Relaxed crystal structures

LuFeC2 (Amm2), relaxed in r2SCAN:
{"group": "Amm2", "cell": {"a": 3.462, "b": 4.506, "c": 5.921}, "sites": [["Lu", "2a", 0, 0, 0], ["Fe", "2b", 0.5, 0, 0.3989], ["C", "4e", 0.5, 0.1562, 0.7081]]}

BaLuCuFeO5 (P4mm), relaxed in r2SCAN:
{"group": "P4mm", "cell": {"a": 3.833, "c": 7.727}, "sites": [["Ba", "1a", 0, 0, 0], ["Lu", "1a", 0, 0, 0.4683], ["Cu", "1b", 0.5, 0.5, 0.2629], ["Fe", "1b", 0.5, 0.5, 0.7077], ["O", "1b", 0.5, 0.5, 0.9467], ["O", "2c", 0.5, 0, 0.2848], ["O", "2c", 0.5, 0, 0.6412]]}

Sr2FeN2 (P-1), relaxed in r2SCAN:
{"group": "P-1", "cell": {"a": 6.514, "b": 8.678, "c": 8.908, "alpha": 90.18, "beta": 109.41, "gamma": 102.32}, "sites": [["Sr", "2i", 0.114, 0.6941, 0.8312], ["Sr", "2i", 0.1356, 0.7006, 0.238], ["Sr", "2i", 0.2715, 0.4366, 0.5654], ["Sr", "2i", 0.3577, 0.1356, 0.8574], ["Sr", "2i", 0.3905, 0.1544, 0.3218], ["Fe", "1a", 0, 0, 0], ["Fe", "2i", 0.0882, 0.8939, 0.5233], ["Fe", "2i", 0.3916, 0.4679, 0.0897], ["N", "2i", 0.1851, 0.7156, 0.5485], ["N", "2i", 0.2107, 0.1085, 0.5446], ["N", "2i", 0.2599, 0.9293, 0.0681], ["N", "2i", 0.294, 0.4389, 0.865], ["N", "2i", 0.3011, 0.4445, 0.2692]]}

Zr4Fe2N (Fd-3m), relaxed in r2SCAN:
{"group": "Fd-3m", "origin": 2, "cell": {"a": 12.255}, "sites": [["Zr", "16c", 0, 0, 0], ["Zr", "48f", 0.441, 0.125, 0.125], ["Fe", "32e", 0.2064, 0.2064, 0.2064], ["N", "16d", 0.5, 0.5, 0.5]]}
